Relaxed structures from a DFT study of Al(C2H5)Cl2 adsorbed on Al-terminated θ-CuAl2(001)

They can include metastable forms and reference structures, such as a clean host or a free molecule. Learned potentials proposed many of the starting structures, and made any amorphous part.

A slab (Al65C2Cl2Cu24H5), relaxed in rev-vdW-DF2 with the first 48 atoms held:
98
Lattice="12.0884 0 0 0 12.0884 0 0 0 25" pbc="T T F"
Al 3.979 0.957 6
Al 10.023 0.957 6
Al 0.957 2.065 6
Al 7.001 2.065 6
Al 5.088 3.979 6
Al 11.132 3.979 6
Al 2.065 5.088 6
Al 8.11 5.088 6
Al 3.979 7.001 6
Al 10.023 7.001 6
Al 0.957 8.11 6
Al 7.001 8.11 6
Al 5.088 10.023 6
Al 11.132 10.023 6
Al 2.065 11.132 6
Al 8.11 11.132 6
Cu 0 0 7.218
Cu 6.044 0 7.218
Cu 3.022 3.022 7.218
Cu 9.066 3.022 7.218
Cu 0 6.044 7.218
Cu 6.044 6.044 7.218
Cu 3.022 9.066 7.218
Cu 9.066 9.066 7.218
Al 2.065 0.957 8.435
Al 8.11 0.957 8.435
Al 5.088 2.065 8.435
Al 11.132 2.065 8.435
Al 0.957 3.979 8.435
Al 7.001 3.979 8.435
Al 3.979 5.088 8.435
Al 10.023 5.088 8.435
Al 2.065 7.001 8.435
Al 8.11 7.001 8.435
Al 5.088 8.11 8.435
Al 11.132 8.11 8.435
Al 0.957 10.023 8.435
Al 7.001 10.023 8.435
Al 3.979 11.132 8.435
Al 10.023 11.132 8.435
Cu 0 0 9.653
Cu 6.044 0 9.653
Cu 3.022 3.022 9.653
Cu 9.066 3.022 9.653
Cu 0 6.044 9.653
Cu 6.044 6.044 9.653
Cu 3.022 9.066 9.653
Cu 9.066 9.066 9.653
Al 10.011 0.949 10.822
Al 3.985 0.967 10.836
Al 0.965 2.081 10.818
Al 6.995 2.104 10.79
Al 11.153 3.978 10.821
Al 2.079 5.088 10.793
Al 8.097 5.085 10.842
Al 3.962 6.971 10.788
Al 9.994 6.979 10.781
Al 0.936 8.106 10.831
Al 6.996 8.1 10.843
Al 5.099 10.004 10.794
Al 11.126 10.005 10.822
Al 2.079 11.148 10.816
Al 8.113 11.143 10.819
Al 5.11 4.004 10.864
Cu 6.041 0.014 12.118
Cu 9.113 3.03 12.104
Cu -0.001 6.036 12.126
Cu 6.045 6.05 12.124
Cu 9.021 9.049 12.149
Cu 2.983 9.054 12.117
Cu 12.083 12.084 12.129
Cu 3.082 3.045 12.161
Al 5.272 2.187 13.035
Al 2.181 6.857 13.037
Al 2.105 0.925 13.104
Al 8.115 0.989 13.116
Al 11.22 2.124 13.092
Al 0.998 3.98 13.13
Al 9.928 5.212 13.051
Al 5.057 8.129 13.082
Al 11.086 8.086 13.128
Al 0.862 9.948 13.08
Al 6.907 9.998 13.079
Al 3.949 11.138 13.098
Al 9.951 11.185 13.09
Al 7.224 4.084 13.304
Al 8.014 7.054 13.333
Al 4.095 5.056 13.356
Al 6.932 4.93 15.698
Cl 4.602 5.018 15.731
Cl 7.475 7.209 15.678
H 9.49 3.421 16.572
H 9.643 5.066 17.214
C 9.153 4.093 17.379
C 7.621 4.224 17.401
H 7.154 3.241 17.584
H 7.299 4.878 18.23
H 9.548 3.687 18.324

A slab (Al65C2Cl2Cu24H5), relaxed in rev-vdW-DF2 with the first 48 atoms held:
98
Lattice="12.0884 0 0 0 12.0884 0 0 0 25" pbc="T T F"
Al 3.979 0.957 6
Al 10.023 0.957 6
Al 0.957 2.065 6
Al 7.001 2.065 6
Al 5.088 3.979 6
Al 11.132 3.979 6
Al 2.065 5.088 6
Al 8.11 5.088 6
Al 3.979 7.001 6
Al 10.023 7.001 6
Al 0.957 8.11 6
Al 7.001 8.11 6
Al 5.088 10.023 6
Al 11.132 10.023 6
Al 2.065 11.132 6
Al 8.11 11.132 6
Cu 0 0 7.218
Cu 6.044 0 7.218
Cu 3.022 3.022 7.218
Cu 9.066 3.022 7.218
Cu 0 6.044 7.218
Cu 6.044 6.044 7.218
Cu 3.022 9.066 7.218
Cu 9.066 9.066 7.218
Al 2.065 0.957 8.435
Al 8.11 0.957 8.435
Al 5.088 2.065 8.435
Al 11.132 2.065 8.435
Al 0.957 3.979 8.435
Al 7.001 3.979 8.435
Al 3.979 5.088 8.435
Al 10.023 5.088 8.435
Al 2.065 7.001 8.435
Al 8.11 7.001 8.435
Al 5.088 8.11 8.435
Al 11.132 8.11 8.435
Al 0.957 10.023 8.435
Al 7.001 10.023 8.435
Al 3.979 11.132 8.435
Al 10.023 11.132 8.435
Cu 0 0 9.653
Cu 6.044 0 9.653
Cu 3.022 3.022 9.653
Cu 9.066 3.022 9.653
Cu 0 6.044 9.653
Cu 6.044 6.044 9.653
Cu 3.022 9.066 9.653
Cu 9.066 9.066 9.653
Al 3.952 0.942 10.828
Al 10.025 0.941 10.825
Al 0.943 2.083 10.795
Al 6.991 2.082 10.82
Al 5.097 3.978 10.82
Al 11.14 3.974 10.807
Al 2.082 5.119 10.804
Al 8.125 5.104 10.811
Al 3.967 7.01 10.819
Al 10.019 7.002 10.826
Al 0.938 8.14 10.805
Al 6.98 8.133 10.814
Al 5.086 10.027 10.821
Al 11.142 10.024 10.81
Al 8.127 11.146 10.812
Al 2.061 11.133 10.869
Cu 6.059 0.028 12.109
Cu 3.023 3.042 12.118
Cu 9.063 3.018 12.123
Cu 6.039 6.068 12.121
Cu 12.081 6.069 12.117
Cu 2.992 9.094 12.122
Cu 9.049 9.068 12.118
Cu 0.04 -0.001 12.169
Al 3.938 11.238 13.034
Al 8.184 0.89 13.09
Al 5.143 2.136 13.087
Al 11.155 2.12 13.088
Al 0.918 3.997 13.073
Al 6.988 3.989 13.114
Al 3.944 5.144 13.104
Al 10 5.108 13.106
Al 2.086 6.997 13.102
Al 8.146 6.962 13.092
Al 5.091 8.163 13.111
Al 11.185 8.203 13.065
Al 6.957 10.016 13.104
Al 10.04 11.115 13.136
Al 1.945 1.161 13.259
Al 0.967 10.021 13.287
Al 3.188 11.6 15.509
Cl 1.993 1.471 15.661
Cl 1.44 10.152 15.696
H 6.239 0.143 15.962
H 5.314 1.421 16.773
C 5.644 0.373 16.861
C 4.456 11.498 17.01
H 4.811 10.457 17.091
H 6.327 0.321 17.724
H 3.898 11.708 17.939

A slab (Al65C2Cl2Cu24H5), relaxed in rev-vdW-DF2 with the first 48 atoms held:
98
Lattice="12.0884 0 0 0 12.0884 0 0 0 25" pbc="T T F"
Al 3.979 0.957 6
Al 10.023 0.957 6
Al 0.957 2.065 6
Al 7.001 2.065 6
Al 5.088 3.979 6
Al 11.132 3.979 6
Al 2.065 5.088 6
Al 8.11 5.088 6
Al 3.979 7.001 6
Al 10.023 7.001 6
Al 0.957 8.11 6
Al 7.001 8.11 6
Al 5.088 10.023 6
Al 11.132 10.023 6
Al 2.065 11.132 6
Al 8.11 11.132 6
Cu 0 0 7.218
Cu 6.044 0 7.218
Cu 3.022 3.022 7.218
Cu 9.066 3.022 7.218
Cu 0 6.044 7.218
Cu 6.044 6.044 7.218
Cu 3.022 9.066 7.218
Cu 9.066 9.066 7.218
Al 2.065 0.957 8.435
Al 8.11 0.957 8.435
Al 5.088 2.065 8.435
Al 11.132 2.065 8.435
Al 0.957 3.979 8.435
Al 7.001 3.979 8.435
Al 3.979 5.088 8.435
Al 10.023 5.088 8.435
Al 2.065 7.001 8.435
Al 8.11 7.001 8.435
Al 5.088 8.11 8.435
Al 11.132 8.11 8.435
Al 0.957 10.023 8.435
Al 7.001 10.023 8.435
Al 3.979 11.132 8.435
Al 10.023 11.132 8.435
Cu 0 0 9.653
Cu 6.044 0 9.653
Cu 3.022 3.022 9.653
Cu 9.066 3.022 9.653
Cu 0 6.044 9.653
Cu 6.044 6.044 9.653
Cu 3.022 9.066 9.653
Cu 9.066 9.066 9.653
Al 3.958 0.933 10.811
Al 10.005 0.926 10.805
Al 0.945 2.056 10.818
Al 6.997 2.064 10.827
Al 11.148 3.946 10.803
Al 5.104 3.961 10.809
Al 2.075 5.088 10.82
Al 8.118 5.092 10.807
Al 3.969 6.985 10.822
Al 10.01 6.983 10.794
Al 0.93 8.125 10.831
Al 7.003 8.125 10.824
Al 5.105 10.008 10.812
Al 2.063 11.126 10.822
Al 8.121 11.131 10.809
Al 11.129 10.021 10.873
Cu 3.017 2.999 12.12
Cu 9.059 2.996 12.117
Cu 0.002 6.023 12.118
Cu 6.041 6.049 12.123
Cu 3.038 9.04 12.111
Cu 6.029 12.087 12.118
Cu 12.06 12.058 12.123
Cu 9.106 9.067 12.167
Al 0.924 9.92 13.047
Al 2.069 0.904 13.11
Al 8.167 0.86 13.064
Al 5.121 2.102 13.093
Al 11.15 2.066 13.104
Al 0.919 3.919 13.102
Al 6.976 3.956 13.105
Al 3.968 5.075 13.112
Al 9.984 5.07 13.072
Al 2.123 6.929 13.089
Al 8.133 6.946 13.086
Al 5.164 8.177 13.092
Al 7.02 10.041 13.136
Al 3.935 11.143 13.098
Al 11.011 7.906 13.254
Al 10.039 11.13 13.292
Al 0.178 9.522 15.518
Cl 11.045 7.584 15.66
Cl 10.522 10.995 15.684
H 2.817 11.123 16.274
H 2.07 8.811 17.046
C 1.377 9.671 17.071
C 2.161 10.989 17.15
H 1.49 11.862 17.183
H 0.755 9.534 17.974
H 2.799 11.035 18.046

A slab (Al65C2Cl2Cu24H5), relaxed in rev-vdW-DF2 with the first 48 atoms held:
98
Lattice="12.0884 0 0 0 12.0884 0 0 0 25" pbc="T T F"
Al 3.979 0.957 6
Al 10.023 0.957 6
Al 0.957 2.065 6
Al 7.001 2.065 6
Al 5.088 3.979 6
Al 11.132 3.979 6
Al 2.065 5.088 6
Al 8.11 5.088 6
Al 3.979 7.001 6
Al 10.023 7.001 6
Al 0.957 8.11 6
Al 7.001 8.11 6
Al 5.088 10.023 6
Al 11.132 10.023 6
Al 2.065 11.132 6
Al 8.11 11.132 6
Cu 0 0 7.218
Cu 6.044 0 7.218
Cu 3.022 3.022 7.218
Cu 9.066 3.022 7.218
Cu 0 6.044 7.218
Cu 6.044 6.044 7.218
Cu 3.022 9.066 7.218
Cu 9.066 9.066 7.218
Al 2.065 0.957 8.435
Al 8.11 0.957 8.435
Al 5.088 2.065 8.435
Al 11.132 2.065 8.435
Al 0.957 3.979 8.435
Al 7.001 3.979 8.435
Al 3.979 5.088 8.435
Al 10.023 5.088 8.435
Al 2.065 7.001 8.435
Al 8.11 7.001 8.435
Al 5.088 8.11 8.435
Al 11.132 8.11 8.435
Al 0.957 10.023 8.435
Al 7.001 10.023 8.435
Al 3.979 11.132 8.435
Al 10.023 11.132 8.435
Cu 0 0 9.653
Cu 6.044 0 9.653
Cu 3.022 3.022 9.653
Cu 9.066 3.022 9.653
Cu 0 6.044 9.653
Cu 6.044 6.044 9.653
Cu 3.022 9.066 9.653
Cu 9.066 9.066 9.653
Al 3.982 0.96 10.842
Al 10.008 0.952 10.813
Al 0.945 2.081 10.799
Al 7.008 2.1 10.797
Al 5.122 3.986 10.796
Al 11.126 3.985 10.843
Al 2.081 5.092 10.809
Al 3.975 6.986 10.813
Al 9.982 6.96 10.785
Al 0.931 8.105 10.818
Al 7.008 8.104 10.842
Al 5.104 10.012 10.8
Al 11.127 9.997 10.819
Al 2.077 11.143 10.821
Al 8.114 11.147 10.81
Al 8.096 5.074 10.883
Cu 6.039 0.046 12.129
Cu 3.067 3.016 12.128
Cu 9.091 3.049 12.127
Cu 12.075 6.011 12.13
Cu 6.07 6.069 12.127
Cu 2.995 9.06 12.123
Cu 9.033 9.053 12.132
Cu 12.082 12.061 12.123
Al 5.294 2.274 13.033
Al 2.087 0.925 13.102
Al 8.13 0.981 13.116
Al 11.184 2.071 13.09
Al 0.965 3.915 13.086
Al 4.001 5.108 13.112
Al 2.104 6.935 13.086
Al 11.074 8.051 13.124
Al 5.095 8.163 13.089
Al 0.853 9.919 13.074
Al 6.938 10.032 13.089
Al 3.947 11.154 13.102
Al 9.957 11.172 13.086
Al 10.035 5.096 13.265
Al 8.116 7.014 13.269
Al 7.201 4.18 13.414
Cl 10.345 4.78 15.658
Al 8.03 5.01 15.737
Cl 7.803 7.313 15.685
H 6.981 2.27 16.759
H 8.624 2.437 17.402
C 7.58 2.762 17.543
C 7.449 4.292 17.476
H 6.4 4.595 17.642
H 8.038 4.77 18.277
H 7.242 2.358 18.51

A slab (Al65C2Cl2Cu24H5), relaxed in rev-vdW-DF2 with the first 48 atoms held:
98
Lattice="12.0884 0 0 0 12.0884 0 0 0 25" pbc="T T F"
Al 3.979 0.957 6
Al 10.023 0.957 6
Al 0.957 2.065 6
Al 7.001 2.065 6
Al 5.088 3.979 6
Al 11.132 3.979 6
Al 2.065 5.088 6
Al 8.11 5.088 6
Al 3.979 7.001 6
Al 10.023 7.001 6
Al 0.957 8.11 6
Al 7.001 8.11 6
Al 5.088 10.023 6
Al 11.132 10.023 6
Al 2.065 11.132 6
Al 8.11 11.132 6
Cu 0 0 7.218
Cu 6.044 0 7.218
Cu 3.022 3.022 7.218
Cu 9.066 3.022 7.218
Cu 0 6.044 7.218
Cu 6.044 6.044 7.218
Cu 3.022 9.066 7.218
Cu 9.066 9.066 7.218
Al 2.065 0.957 8.435
Al 8.11 0.957 8.435
Al 5.088 2.065 8.435
Al 11.132 2.065 8.435
Al 0.957 3.979 8.435
Al 7.001 3.979 8.435
Al 3.979 5.088 8.435
Al 10.023 5.088 8.435
Al 2.065 7.001 8.435
Al 8.11 7.001 8.435
Al 5.088 8.11 8.435
Al 11.132 8.11 8.435
Al 0.957 10.023 8.435
Al 7.001 10.023 8.435
Al 3.979 11.132 8.435
Al 10.023 11.132 8.435
Cu 0 0 9.653
Cu 6.044 0 9.653
Cu 3.022 3.022 9.653
Cu 9.066 3.022 9.653
Cu 0 6.044 9.653
Cu 6.044 6.044 9.653
Cu 3.022 9.066 9.653
Cu 9.066 9.066 9.653
Al 9.984 0.934 10.774
Al 0.919 2.088 10.776
Al 5.121 3.946 10.775
Al 11.119 3.975 10.824
Al 2.067 5.098 10.821
Al 8.111 5.092 10.811
Al 3.962 6.979 10.797
Al 10.01 6.984 10.813
Al 0.944 8.115 10.815
Al 6.977 8.137 10.784
Al 11.143 10.009 10.807
Al 2.085 11.168 10.768
Al 8.09 11.151 10.83
Al 4.006 0.981 10.893
Al 6.997 2.034 10.891
Al 5.091 10.05 10.854
Cu 2.98 3.033 12.107
Cu 9.042 3.029 12.134
Cu 12.084 6.037 12.136
Cu 6.044 6.061 12.087
Cu 3.015 9.036 12.107
Cu 9.09 9.06 12.107
Cu 12.058 12.078 12.08
Cu 6.009 0.055 12.379
Al 3.738 11.169 13.048
Al 9.955 11.191 13.029
Al 1.959 0.999 13.098
Al 11.104 2.038 13.094
Al 0.866 3.908 13.082
Al 6.93 3.972 13.065
Al 3.994 5.088 13.094
Al 9.961 5.146 13.097
Al 2.121 6.931 13.092
Al 8.106 7.001 13.097
Al 5.108 8.121 13.073
Al 11.195 8.158 13.09
Al 7.014 9.914 13.092
Al 0.951 10.024 13.091
Al 8.188 1.018 13.282
Al 4.976 2.253 13.267
Al 5.84 12.033 14.915
Cl 7.778 1.085 15.616
Cl 4.487 1.749 15.559
H 4.014 9.382 15.63
H 6.386 9.964 16.324
C 5.583 10.72 16.381
C 4.214 10.042 16.492
H 3.395 10.778 16.532
H 5.789 11.318 17.288
H 4.14 9.418 17.397
